Relaxed point defects in SrNaSb (P-62m)

Each is one defect in a periodic cell, named by the atoms that it adds and removes. Nearby atoms may have rearranged, and its site needn't be the most stable one. Unless it was free, the lattice is the bulk crystal's, which may come from another functional.

Sr in place of one Sb atom (Na18Sb17Sr19, charge -3, atomic moments summing to 0.5 μB), relaxed in r2SCAN:
54
Lattice="0 0 9.7349 12.3867 7.1514 0 0 14.3029 0" pbc="T T T"
Sr 1.838 3.153 0.012
Sr 5.891 4.11 0.003
Sr 0.631 7.13 0.002
Sb 4.116 7.103 0.003
Sr 5.854 10.154 0.003
Sr 1.801 11.137 0.006
Sr 10.07 11.123 0.01
Sr 4.59 14.313 0.02
Sb 8.254 14.297 0.003
Sr 10.087 17.46 0.012
Na 3.129 8.855 2.449
Na 7.249 12.579 2.387
Na 10.247 14.298 2.384
Na 7.271 16.013 2.41
Sb 0 4.819 2.496
Na 3.138 5.405 2.485
Na 6.114 7.119 2.457
Na 11.345 8.936 2.535
Sb 0.016 9.474 2.47
Sb 8.187 9.559 2.481
Sb 4.14 11.878 2.475
Na 2.077 14.328 2.502
Sb 4.195 16.708 2.511
Sb 8.189 19.024 2.494
Na 11.31 19.675 2.461
Sr 4.898 14.299 4.85
Sr 9.944 17.221 4.84
Sr 1.702 2.924 4.932
Sr 5.86 4.157 4.869
Sr 0.679 7.132 4.865
Sb 4.127 7.135 4.87
Sr 8.961 7.127 4.887
Sr 5.827 10.131 4.854
Sr 1.709 11.305 4.862
Sr 9.922 11.393 4.852
Sb 8.261 14.288 4.86
Sb 0 14.257 4.992
Na 11.243 9.051 7.159
Sb 0.012 9.45 7.247
Sb 8.145 9.576 7.238
Na 2.233 14.322 7.178
Sb 8.192 19.016 7.24
Na 11.256 19.536 7.227
Na 3.128 5.401 7.265
Na 6.111 7.126 7.278
Na 3.137 8.839 7.287
Sb 4.151 11.865 7.258
Sb 12.367 11.991 7.258
Na 7.243 12.582 7.348
Na 10.229 14.295 7.333
Na 7.284 16.009 7.328
Sb 4.243 16.721 7.256
Sr 12.379 7.264 9.509
Sr 8.747 7.112 9.729

Sr in place of one Sb atom (Na18Sb17Sr19, charge +2, atomic moments summing to 0.2 μB), relaxed in r2SCAN:
54
Lattice="0 0 9.7349 12.3867 7.1514 0 0 14.3029 0" pbc="T T T"
Sr 8.523 7.021 0.003
Sr 12.273 7.99 0.019
Sb 0.023 4.685 2.39
Na 3.14 8.823 2.409
Sb 0.012 9.49 2.429
Sb 8.261 9.496 2.405
Sb 4.156 11.855 2.426
Na 7.253 12.572 2.381
Na 10.248 14.287 2.389
Na 7.277 15.986 2.428
Na 6.065 7.103 2.474
Sb 4.162 16.682 2.46
Sb 8.226 19.019 2.46
Na 11.303 19.595 2.479
Na 3.18 5.454 2.583
Na 2.205 14.255 2.585
Na 11.208 9.069 2.96
Sr 1.794 2.965 4.865
Sr 5.883 4.129 4.863
Sr 0.675 7.136 4.863
Sr 8.84 7.055 4.865
Sb 4.136 7.193 4.864
Sr 5.848 10.127 4.867
Sr 1.779 11.212 4.865
Sr 9.873 11.477 4.868
Sb 0.033 14.192 4.856
Sr 4.915 14.267 4.866
Sb 8.267 14.291 4.861
Sr 9.96 17.232 4.867
Na 11.214 9.057 6.784
Na 3.181 5.456 7.142
Na 2.199 14.26 7.147
Na 11.309 19.604 7.243
Sb 0.012 4.687 7.321
Na 6.071 7.1 7.25
Na 3.145 8.826 7.317
Sb 0.019 9.495 7.303
Sb 8.259 9.486 7.332
Sb 4.158 11.86 7.297
Na 10.247 14.289 7.324
Na 7.29 15.99 7.294
Sb 4.179 16.685 7.263
Sb 8.235 19.027 7.269
Na 7.252 12.569 7.351
Sr 2.226 3.606 9.72
Sr 5.98 4.032 9.73
Sb 4.116 6.967 9.73
Sr 0.627 7.172 9.727
Sr 5.826 10.129 9.73
Sr 1.791 11.242 9.729
Sr 9.943 11.356 9.728
Sr 4.728 14.297 9.727
Sb 8.252 14.302 9.729
Sr 9.98 17.305 9.732

Sr in place of one Sb atom (Na18Sb17Sr19, charge +4, atomic moments summing to 0.2 μB), loosely relaxed in r2SCAN:
54
Lattice="0 0 9.7349 12.3867 7.1514 0 0 14.3029 0" pbc="T T T"
Sr 5.91 4.126 0.006
Sr 8.983 7.07 0.017
Sr 5.864 10.073 0.005
Sr 1.844 11.289 0.008
Sb 0.048 14.209 0.013
Sb 8.411 14.253 0.058
Sb 3.947 2.402 2.432
Na 3.219 5.425 2.431
Na 6.198 7.111 2.428
Na 11.472 8.742 2.431
Na 3.188 8.797 2.43
Sb 0.006 9.191 2.431
Sb 8.499 9.647 2.434
Sb 4.168 11.868 2.425
Na 7.217 12.492 2.441
Sr 10.59 13.439 2.424
Na 2.018 14.229 2.428
Na 6.759 15.791 2.43
Na 9.325 16.184 2.424
Sb 8.31 18.988 2.426
Na 11.444 19.587 2.428
Sr 8.981 7.07 4.84
Sr 1.842 11.286 4.845
Sb 0.047 14.202 4.844
Sb 8.406 14.252 4.8
Sr 5.907 4.13 4.851
Sb 4.207 7.095 4.863
Sr 5.86 10.074 4.855
Sr 4.798 14.199 4.909
Sr 1.829 2.82 5.012
Sr 0.903 7.232 5.103
Sr 10.112 17.398 5.111
Sr 9.876 11.098 5.173
Sb 0.055 4.7 7.298
Na 3.289 5.331 7.299
Na 6.164 7.045 7.294
Na 11.437 8.698 7.297
Na 3.359 8.889 7.293
Sb 8.195 9.389 7.301
Sb 0.164 9.583 7.294
Sb 4.203 11.873 7.295
Na 7.239 12.591 7.304
Na 2.027 14.145 7.295
Na 10.335 14.273 7.297
Na 7.335 15.972 7.295
Sb 4.232 16.582 7.296
Sb 8.288 19.045 7.292
Na 11.478 19.77 7.298
Sr 9.887 11.09 9.427
Sr 0.906 7.236 9.484
Sr 10.116 17.4 9.478
Sr 1.829 2.815 9.579
Sb 4.209 7.096 9.729
Sr 4.799 14.2 9.683

Sr in place of one Sb atom (Na18Sb17Sr19, charge -2, atomic moments summing to 0.2 μB), relaxed in r2SCAN:
54
Lattice="0 0 9.7349 12.3867 7.1514 0 0 14.3029 0" pbc="T T T"
Sr 1.907 3.281 0.042
Sr 5.879 4.097 0.013
Sb 4.117 7.074 0.003
Sr 8.722 7.119 0.011
Sr 0.625 7.161 0.007
Sr 4.625 14.294 0.006
Sr 10.049 17.423 0.028
Na 3.125 8.852 2.433
Na 7.262 12.565 2.38
Na 10.24 14.289 2.386
Na 7.255 15.999 2.409
Sb 0.003 4.801 2.486
Na 3.149 5.434 2.502
Na 6.105 7.123 2.464
Na 11.314 8.935 2.547
Sb -0.001 9.488 2.47
Sb 8.213 9.54 2.468
Sb 4.166 11.872 2.457
Sb 4.165 16.7 2.5
Sb 8.183 19.009 2.5
Na 11.33 19.668 2.495
Na 2.106 14.273 2.557
Sr 5.834 10.114 4.85
Sr 9.918 11.391 4.84
Sr 4.904 14.288 4.848
Sr 1.719 2.973 4.864
Sr 5.842 4.15 4.873
Sb 4.124 7.142 4.87
Sr 8.933 7.128 4.87
Sr 0.677 7.159 4.861
Sr 1.706 11.304 4.879
Sb 8.252 14.283 4.862
Sr 9.935 17.219 4.858
Sb 12.383 21.447 5.002
Na 11.196 9.08 7.121
Na 2.248 14.23 7.144
Sb 8.161 9.552 7.23
Sb 4.196 11.838 7.25
Na 11.293 19.547 7.231
Sb 0.006 4.809 7.25
Na 3.145 5.425 7.25
Na 6.101 7.123 7.276
Na 3.132 8.845 7.299
Na 7.261 12.567 7.348
Na 10.232 14.285 7.335
Na 7.257 16.001 7.328
Sb 12.384 16.609 7.266
Sb 4.159 16.698 7.263
Sb 8.191 19.018 7.257
Sr 0.04 0.154 9.55
Sr 5.862 10.149 9.732
Sr 10.083 11.129 9.73
Sr 1.762 11.227 9.71
Sb 8.252 14.295 9.733

Na in place of one Sr atom (Na37Sb36Sr35, charge -1), relaxed in r2SCAN:
108
Lattice="0 0 14.6024 16.5155 0 0 8.2578 14.3029 0" pbc="T T T"
Na 4.909 0 0
Sb 8.379 0 -0.001
Sr 13.052 0 -0.001
Sb 16.486 0.001 -0.001
Sr 1.773 2.949 0
Sr 9.996 2.972 0
Sr 5.836 4.118 0
Sr 14.13 4.157 0
Sr 8.938 7.141 -0.001
Sb 12.392 7.145 -0.001
Sb 4.136 7.157 -0.001
Sr 17.197 7.162 -0.001
Sr 5.872 10.146 0
Sr 14.094 10.185 0
Sr 18.252 11.332 0
Sr 10.03 11.354 0
Na 2.089 0 2.35
Na 10.275 0.001 2.448
Na 7.232 1.684 2.386
Na 15.557 1.721 2.441
Sb 12.41 2.387 2.447
Sb 8.264 4.757 2.43
Sb 16.52 4.778 2.429
Na 11.397 5.425 2.439
Na 19.651 5.433 2.438
Na 6.119 7.144 2.433
Na 14.377 7.159 2.432
Na 11.393 8.869 2.438
Na 19.656 8.877 2.438
Sb 8.262 9.526 2.429
Sb 16.522 9.546 2.428
Sb 20.667 11.916 2.447
Na 7.299 12.582 2.44
Na 15.488 12.619 2.387
Sb 4.13 2.418 2.461
Sb 12.387 11.884 2.461
Sr 4.798 0 4.844
Sb 0.041 0 4.86
Sb 8.25 0 4.862
Sr 13.102 -0.001 4.869
Sr 1.744 2.983 4.855
Sr 9.98 2.974 4.859
Sr 5.857 4.155 4.856
Sr 14.123 4.169 4.867
Sr 8.942 7.141 4.861
Sb 12.393 7.143 4.872
Sb 4.135 7.16 4.872
Sr 17.199 7.162 4.86
Sr 5.865 10.135 4.867
Sr 14.115 10.148 4.856
Sr 10 11.32 4.854
Sr 18.237 11.329 4.858
Na 2.021 0 7.301
Na 10.253 -0.001 7.301
Na 7.259 1.721 7.301
Na 15.559 1.725 7.301
Sb 4.135 2.384 7.301
Sb 12.401 2.377 7.301
Sb 8.265 4.76 7.301
Sb 16.525 4.778 7.301
Na 3.135 5.426 7.301
Na 11.392 5.42 7.301
Na 6.124 7.148 7.301
Na 14.382 7.155 7.301
Na 11.394 8.877 7.301
Na 19.65 8.883 7.301
Sb 8.266 9.525 7.301
Sb 16.523 9.542 7.301
Sb 12.392 11.918 7.301
Sb 20.659 11.925 7.301
Na 7.301 12.578 7.301
Na 15.515 12.58 7.301
Sb 0.041 0 9.742
Sb 8.249 0 9.739
Sr 13.103 -0.001 9.732
Sr 1.744 2.983 9.748
Sr 9.98 2.974 9.744
Sr 5.857 4.155 9.747
Sr 14.123 4.169 9.736
Sr 8.941 7.14 9.74
Sb 12.393 7.142 9.73
Sb 4.135 7.16 9.73
Sr 17.2 7.162 9.74
Sr 5.865 10.134 9.736
Sr 14.116 10.148 9.746
Sr 10 11.32 9.748
Sr 18.237 11.329 9.744
Sr 4.798 -0.001 9.757
Sb 4.13 2.418 12.141
Sb 12.387 11.884 12.141
Na 10.273 0.001 12.153
Na 7.232 1.683 12.214
Na 15.557 1.722 12.16
Sb 12.41 2.387 12.155
Sb 8.264 4.757 12.173
Sb 16.521 4.778 12.174
Na 11.397 5.426 12.164
Na 19.651 5.434 12.164
Na 6.119 7.144 12.168
Na 14.377 7.159 12.169
Na 11.394 8.87 12.164
Na 19.656 8.877 12.164
Sb 8.262 9.525 12.173
Sb 16.522 9.546 12.173
Sb 20.667 11.917 12.155
Na 7.298 12.582 12.161
Na 15.488 12.618 12.215
Na 2.09 0 12.252

One Na vacancy (Na35Sb36Sr36, charge -1), relaxed in r2SCAN:
107
Lattice="0 0 14.6024 16.5155 0 0 8.2578 14.3029 0" pbc="T T T"
Sb 8.255 0.003 0.018
Sr 9.994 2.982 0.002
Sr 14.138 4.141 0.005
Sr 5.86 4.176 0.012
Sb 12.406 7.128 0.003
Sr 17.214 7.138 0.002
Sb 4.149 7.181 0.003
Sr 8.955 7.161 0.001
Sr 14.118 10.129 0.012
Sr 5.881 10.161 0.004
Sr 18.251 11.32 0.002
Sr 1.73 2.897 0.065
Sr 9.989 11.405 0.066
Sr 12.977 14.299 0.107
Na 10.256 0.001 2.44
Na 7.268 1.74 2.442
Na 15.614 1.666 2.438
Sb 4.181 2.447 2.434
Sb 12.405 2.376 2.434
Sb 8.298 4.787 2.436
Sb 16.532 4.763 2.434
Na 3.15 5.44 2.439
Na 11.423 5.41 2.441
Na 14.393 7.147 2.444
Na 6.135 7.157 2.444
Na 11.406 8.866 2.439
Na 19.677 8.897 2.44
Sb 8.271 9.54 2.434
Sb 16.551 9.518 2.436
Sb 12.443 11.854 2.435
Sb 20.667 11.927 2.435
Na 7.361 12.641 2.437
Na 15.529 12.57 2.443
Sr 1.73 2.898 4.803
Sr 9.99 11.406 4.803
Sr 12.972 14.3 4.759
Sb 8.252 0.003 4.853
Sr 13.087 -0.001 4.869
Sb 16.48 0.003 4.903
Sr 9.995 2.984 4.867
Sr 14.14 4.139 4.864
Sr 5.86 4.175 4.858
Sb 12.405 7.126 4.868
Sr 17.215 7.137 4.869
Sb 4.149 7.18 4.868
Sr 8.955 7.161 4.87
Sr 14.118 10.128 4.857
Sr 5.882 10.162 4.864
Sr 18.252 11.32 4.867
Na 1.988 0 7.302
Na 10.244 0 7.292
Na 7.244 1.715 7.269
Na 15.524 1.726 7.303
Sb 4.124 2.378 7.292
Sb 12.384 2.384 7.311
Sb 8.266 4.769 7.307
Sb 16.53 4.766 7.301
Na 3.141 5.42 7.28
Na 11.399 5.426 7.298
Na 14.387 7.146 7.295
Na 6.129 7.156 7.294
Na 11.4 8.887 7.283
Na 19.656 8.88 7.296
Sb 8.27 9.538 7.3
Sb 16.521 9.533 7.306
Sb 12.387 11.926 7.292
Sb 20.645 11.919 7.311
Na 7.269 12.582 7.299
Na 15.506 12.592 7.265
Sb 0.003 0 9.731
Sb 8.249 0.001 9.733
Sr 1.732 2.979 9.734
Sr 9.98 2.976 9.734
Sr 5.855 4.155 9.736
Sr 14.122 4.166 9.733
Sb 4.139 7.143 9.735
Sr 17.205 7.139 9.734
Sr 8.947 7.159 9.734
Sb 12.398 7.162 9.736
Sr 5.866 10.137 9.733
Sr 14.115 10.151 9.734
Sr 9.989 11.325 9.734
Sr 18.236 11.327 9.734
Sr 13.068 14.3 9.734
Sr 21.327 14.301 9.732
Na 1.984 0 12.162
Na 10.241 0.001 12.177
Na 7.247 1.713 12.197
Na 15.524 1.726 12.155
Sb 4.125 2.378 12.178
Sb 12.384 2.384 12.155
Sb 8.267 4.769 12.164
Sb 16.53 4.765 12.17
Na 3.139 5.421 12.198
Na 11.4 5.427 12.168
Na 14.392 7.146 12.167
Na 6.134 7.156 12.167
Na 11.399 8.884 12.196
Na 19.657 8.879 12.165
Sb 8.27 9.538 12.17
Sb 16.522 9.534 12.165
Sb 12.386 11.925 12.179
Sb 20.645 11.919 12.156
Na 7.269 12.583 12.159
Na 15.507 12.593 12.195
Sr 13.086 -0.001 14.599
Sb 16.482 0.003 14.564
